Relaxed structures from a DFT study of Cl substituting for Co at the coincidence interface of Si-terminated CoSi2(111) with Si-terminated 3C-SiC(111)

They can include metastable forms and reference structures, such as a clean host or a free molecule. Learned potentials proposed many of the starting structures, and made any amorphous part.

A slab (C52ClCo35Si124, net moment 1 μB), relaxed in r2SCAN with the first 53 atoms held:
212
Lattice="11.2757 0 0 -5.6379 9.765 0 0 0 33.52" pbc="T T F"
Si 0.004 0 13.895
Si 6.061 1.487 14.012
Si 0.769 2.977 14.017
Si 3.901 3.776 14.012
Si 6.963 4.503 14.012
Si -1.332 5.278 14.03
Si 1.738 5.97 14.03
Si -3.438 7.615 14.017
Si -0.395 8.283 14.03
Si 2.681 8.939 14.017
Si 2.999 0.852 14.07
Si 9.044 2.168 14.07
Si 4.882 6.745 14.07
C 9.593 0.386 14.632
C 1.181 1.268 14.632
C -0.994 3.494 14.591
C 2.13 4.197 14.561
C -3.062 5.826 14.561
C 3.115 7.154 14.591
C 6.151 8.112 14.632
C -2.11 8.883 14.591
C 0.944 9.508 14.561
C 4.352 2.074 14.696
C 7.309 2.729 14.696
C 5.264 4.963 14.696
C 0.004 6.51 14.671
Si 5.642 3.255 16.244
Si 0.004 0 16.348
Si -1.45 3.329 16.417
Si 2.08 3.745 16.365
Si -3.429 6.095 16.365
Si 3.485 6.842 16.417
Si -2.024 9.36 16.417
Si 1.361 9.69 16.365
Si 0.004 6.51 16.596
Co 0.56 2.131 16.913
Co 3.724 2.077 16.869
Co 7.621 2.183 16.869
Co 5.58 5.505 16.869
Co -4.067 8.218 16.913
Co 3.518 9.182 16.913
Co -1.726 5.23 17.536
Co 1.977 5.653 17.536
Co -0.24 8.648 17.536
Si 2.005 0.775 17.835
Si 9.608 1.346 17.835
Si 5.312 7.645 17.835
Si 5.624 1.184 17.851
Si 0.259 4.25 17.872
Si 3.857 4.306 17.851
Si 7.444 4.276 17.851
Si -2.081 7.419 17.872
Si 1.834 7.861 17.872
Si 0 -0.001 6.504
Si 3.037 0.752 6.504
Si 6.075 1.502 6.512
Si 9.109 2.252 6.503
Si 0.878 3.01 6.504
Si 3.914 3.759 6.513
Si 6.946 4.51 6.514
Si -1.297 5.26 6.5
Si 1.74 6.007 6.501
Si 4.777 6.759 6.506
Si -3.461 7.508 6.505
Si -0.428 8.264 6.5
Si 2.599 9.009 6.505
C 9.538 0.496 7.092
C 1.301 1.254 7.091
C 4.338 2.002 7.103
C 7.377 2.755 7.103
C -0.861 3.506 7.087
C 2.179 4.26 7.102
C 5.214 5.01 7.108
C -3.026 5.757 7.105
C 0.007 6.51 7.09
C 3.041 7.258 7.092
C 6.081 8.011 7.093
C -2.161 8.764 7.091
C 0.868 9.514 7.103
Si 9.539 0.494 8.994
Si 1.3 1.259 8.994
Si 4.335 2.005 9.007
Si 7.377 2.75 9.007
Si -0.864 3.507 8.991
Si 2.174 4.265 9.006
Si 5.214 5.011 9.01
Si -3.023 5.756 9.007
Si 0.005 6.51 8.994
Si 3.04 7.258 8.994
Si 6.085 8.012 8.995
Si -2.161 8.765 8.994
Si 0.865 9.511 9.006
C 4.766 0.251 9.623
C 7.804 0.992 9.617
C -0.443 1.754 9.595
C 2.599 2.514 9.616
C 5.641 3.255 9.615
C 8.682 3.998 9.622
C 0.434 4.76 9.608
C 3.479 5.516 9.624
C 6.523 6.261 9.618
C -1.725 7.013 9.61
C 1.305 7.757 9.61
C 4.345 8.502 9.597
C -3.891 9.274 9.597
Si 4.756 0.255 11.525
Si 7.801 0.972 11.515
Si -0.453 1.754 11.487
Si 2.584 2.526 11.515
Si 5.642 3.255 11.508
Si 8.683 3.988 11.525
Si 0.426 4.761 11.507
Si 3.487 5.523 11.525
Si 6.54 6.268 11.516
Si -1.722 7.02 11.508
Si 1.308 7.75 11.508
Si 4.352 8.493 11.488
Si -3.887 9.284 11.487
C 0.004 0 12.04
C 3.018 0.794 12.146
C 6.059 1.5 12.123
C 9.085 2.214 12.146
C 0.829 3.007 12.113
C 3.913 3.772 12.123
C 6.954 4.494 12.123
C -1.302 5.266 12.13
C 1.734 6.001 12.131
C 4.822 6.758 12.146
C -3.442 7.547 12.114
C -0.42 8.263 12.131
C 2.625 8.977 12.113
Si 0.157 2.147 19.315
Si 3.756 2.145 19.299
Si 7.55 2.186 19.301
Si 5.617 5.449 19.302
Si -3.853 8.564 19.317
Si 3.707 8.829 19.329
Si 1.862 5.379 19.684
Si -1.928 5.475 19.684
Si 0.057 8.718 19.683
Co 1.94 0.972 20.079
Co 5.679 1.15 20.125
Co 9.473 1.207 20.091
Co -0.048 4.307 20.148
Co 3.777 4.291 20.117
Co 7.46 4.356 20.123
Co 5.518 7.605 20.092
Co 1.926 7.589 20.166
Co -1.893 7.659 20.151
Si 0.003 0.005 20.91
Si 7.59 0.074 20.94
Si 1.896 3.169 20.922
Si 7.434 6.547 20.95
Si 3.808 0.051 20.987
Si 5.636 3.268 20.962
Si 9.337 3.282 21.006
Si -0.003 6.519 21.014
Si 3.769 6.46 20.986
Si 1.894 1.065 22.432
Si 5.652 1.107 22.469
Si 9.419 1.127 22.454
Si 0.002 4.331 22.469
Si 3.769 4.337 22.463
Si 7.5 4.352 22.46
Si -1.885 7.622 22.472
Si 1.888 7.6 22.501
Si 5.627 7.606 22.454
Co 0.009 0.01 23.203
Co 3.78 0.011 23.247
Co 7.538 0.017 23.216
Co 1.878 3.245 23.196
Co 5.644 3.268 23.244
Co -3.75 6.522 23.242
Co 3.763 6.501 23.242
Co -1.891 3.302 23.283
Co -0.021 6.505 23.276
Si 0.001 2.173 24.006
Si 3.761 2.18 24.008
Si 7.519 2.169 24.035
Si -1.886 5.447 24.05
Si 1.884 5.42 24.025
Si 5.633 5.441 24.037
Si -3.756 8.704 24.024
Si 0.026 8.697 24.041
Si 3.771 8.681 24.014
Si 0.023 0.026 25.522
Si 3.771 0.034 25.528
Si 7.516 0.018 25.539
Si 1.921 3.244 25.509
Si 5.625 3.253 25.538
Si -3.731 6.513 25.545
Si 3.761 6.497 25.54
Si -1.868 3.292 25.557
Si -0.002 6.506 25.554
Co -0.006 2.222 26.292
Co 3.775 2.178 26.282
Co 7.565 2.193 26.33
Co 1.844 5.419 26.313
Co 5.682 5.459 26.335
Co 0.024 8.647 26.34
Co -3.758 8.655 26.324
Co 3.772 8.692 26.291
Si 1.87 1.099 26.955
Si 5.661 1.085 26.976
Si 9.431 1.053 26.957
Si 0.057 4.317 27.049
Si 7.37 4.255 27.008
Si 3.757 4.365 26.97
Si 1.944 7.602 26.973
Si 5.598 7.636 26.961
Si -1.868 7.801 27.009
Cl -0.981 4.909 28.779

A slab (C52ClCo35Si124, net moment 12.7 μB), relaxed in r2SCAN with the first 53 atoms held:
212
Lattice="11.2757 0 0 -5.6379 9.765 0 0 0 33.52" pbc="T T F"
Si 0.004 0 13.895
Si 6.061 1.487 14.012
Si 0.769 2.977 14.017
Si 3.901 3.776 14.012
Si 6.963 4.503 14.012
Si -1.332 5.278 14.03
Si 1.738 5.97 14.03
Si -3.438 7.615 14.017
Si -0.395 8.283 14.03
Si 2.681 8.939 14.017
Si 2.999 0.852 14.07
Si 9.044 2.168 14.07
Si 4.882 6.745 14.07
C 9.593 0.386 14.632
C 1.181 1.268 14.632
C -0.994 3.494 14.591
C 2.13 4.197 14.561
C -3.062 5.826 14.561
C 3.115 7.154 14.591
C 6.151 8.112 14.632
C -2.11 8.883 14.591
C 0.944 9.508 14.561
C 4.352 2.074 14.696
C 7.309 2.729 14.696
C 5.264 4.963 14.696
C 0.004 6.51 14.671
Si 5.642 3.255 16.244
Si 0.004 0 16.348
Si -1.45 3.329 16.417
Si 2.08 3.745 16.365
Si -3.429 6.095 16.365
Si 3.485 6.842 16.417
Si -2.024 9.36 16.417
Si 1.361 9.69 16.365
Si 0.004 6.51 16.596
Co 0.56 2.131 16.913
Co 3.724 2.077 16.869
Co 7.621 2.183 16.869
Co 5.58 5.505 16.869
Co -4.067 8.218 16.913
Co 3.518 9.182 16.913
Co -1.726 5.23 17.536
Co 1.977 5.653 17.536
Co -0.24 8.648 17.536
Si 2.005 0.775 17.835
Si 9.608 1.346 17.835
Si 5.312 7.645 17.835
Si 5.624 1.184 17.851
Si 0.259 4.25 17.872
Si 3.857 4.306 17.851
Si 7.444 4.276 17.851
Si -2.081 7.419 17.872
Si 1.834 7.861 17.872
Si 0.004 0 6.501
Si 3.04 0.754 6.501
Si 6.074 1.503 6.509
Si 9.109 2.253 6.501
Si 0.873 3.01 6.5
Si 3.908 3.757 6.509
Si 6.943 4.505 6.509
Si -1.298 5.259 6.496
Si 1.738 6.008 6.496
Si 4.776 6.759 6.501
Si -3.462 7.508 6.5
Si -0.429 8.263 6.496
Si 2.601 9.013 6.5
C 9.542 0.498 7.093
C 1.304 1.256 7.093
C 4.339 2.004 7.105
C 7.377 2.752 7.105
C -0.865 3.507 7.09
C 2.173 4.26 7.102
C 5.21 5.009 7.105
C -3.029 5.756 7.102
C 0.004 6.51 7.09
C 3.039 7.259 7.09
C 6.079 8.011 7.093
C -2.163 8.764 7.09
C 0.868 9.514 7.101
Si 9.54 0.494 8.995
Si 1.302 1.26 8.995
Si 4.335 2.006 9.009
Si 7.377 2.749 9.009
Si -0.866 3.507 8.994
Si 2.172 4.265 9.006
Si 5.213 5.011 9.009
Si -3.025 5.755 9.006
Si 0.004 6.51 8.994
Si 3.039 7.259 8.993
Si 6.083 8.011 8.996
Si -2.162 8.764 8.994
Si 0.864 9.51 9.006
C 4.766 0.251 9.622
C 7.804 0.991 9.616
C -0.442 1.755 9.595
C 2.599 2.515 9.616
C 5.642 3.255 9.615
C 8.681 3.999 9.622
C 0.433 4.761 9.608
C 3.478 5.516 9.622
C 6.522 6.26 9.616
C -1.726 7.013 9.609
C 1.304 7.757 9.608
C 4.344 8.502 9.595
C -3.891 9.274 9.595
Si 4.756 0.255 11.525
Si 7.801 0.972 11.515
Si -0.453 1.754 11.487
Si 2.584 2.527 11.515
Si 5.642 3.255 11.508
Si 8.683 3.988 11.525
Si 0.425 4.761 11.507
Si 3.486 5.523 11.525
Si 6.539 6.268 11.515
Si -1.722 7.02 11.507
Si 1.308 7.75 11.507
Si 4.352 8.493 11.487
Si -3.887 9.284 11.487
C 0.004 0 12.039
C 3.018 0.794 12.144
C 6.059 1.499 12.122
C 9.085 2.214 12.144
C 0.829 3.007 12.112
C 3.913 3.772 12.122
C 6.954 4.494 12.122
C -1.302 5.266 12.13
C 1.734 6.001 12.13
C 4.822 6.758 12.144
C -3.442 7.547 12.112
C -0.421 8.263 12.13
C 2.625 8.976 12.112
Si 0.164 2.137 19.315
Si 3.753 2.137 19.291
Si 7.546 2.18 19.301
Si 5.611 5.444 19.303
Si -3.862 8.556 19.316
Si 3.704 8.829 19.314
Si 1.868 5.36 19.684
Si -1.935 5.457 19.687
Si 0.047 8.7 19.686
Co 1.944 0.961 20.085
Co 5.676 1.135 20.124
Co 9.474 1.199 20.081
Co 3.778 4.277 20.122
Co 7.44 4.342 20.139
Co 1.932 7.579 20.147
Co 5.5 7.604 20.082
Co -0.037 4.288 20.161
Co -1.903 7.653 20.17
Si 0.003 -0.001 20.914
Si 7.588 0.063 20.926
Si 7.422 6.537 20.943
Si 3.806 0.042 21.015
Si 1.9 3.156 20.956
Si 5.629 3.25 20.997
Si 9.33 3.277 20.998
Si 3.768 6.443 20.989
Si -0.006 6.504 21.006
Si 1.888 1.052 22.43
Si 9.42 1.1 22.436
Si 5.61 7.6 22.44
Si 5.655 1.096 22.46
Si 0.005 4.317 22.5
Si 3.761 4.321 22.459
Si 7.488 4.333 22.492
Si -1.885 7.617 22.506
Si 1.891 7.588 22.478
Co 0.005 0 23.213
Co 7.536 0.002 23.2
Co 0.003 6.504 23.248
Co 3.755 6.483 23.248
Co 7.499 6.522 23.221
Co 3.779 0.033 23.293
Co 1.895 3.218 23.253
Co 5.614 3.241 23.294
Co 9.384 3.257 23.251
Si -0.017 2.167 24.036
Si 7.525 2.162 24.029
Si -1.885 5.432 24.044
Si 5.642 5.433 24.044
Si -3.757 8.677 24.032
Si 0.02 8.671 24.038
Si 3.764 8.669 24.001
Si 3.758 2.169 24.083
Si 1.866 5.413 24.052
Si 0.014 6.517 25.546
Si 3.752 6.526 25.532
Si 7.501 6.516 25.544
Si 1.914 9.74 25.513
Si 5.617 9.749 25.515
Si 3.771 0.012 25.568
Si 1.895 3.236 25.553
Si 5.619 3.235 25.574
Si 9.386 3.232 25.55
Co 0.026 2.187 26.336
Co 7.464 2.152 26.316
Co -1.887 5.422 26.326
Co 5.646 5.377 26.339
Co -3.72 8.69 26.326
Co -0.008 8.717 26.327
Co 3.769 8.672 26.276
Co 1.871 5.372 26.354
Si 1.717 0.981 27.005
Si 9.384 1.09 26.966
Si 7.562 4.334 26.979
Si -0.057 4.362 26.988
Si 3.761 4.537 27.033
Si -1.853 7.552 26.986
Si 1.866 7.589 26.982
Si 5.651 7.584 26.972
Si 5.704 1.035 27.086
Cl 4.652 1.65 28.8
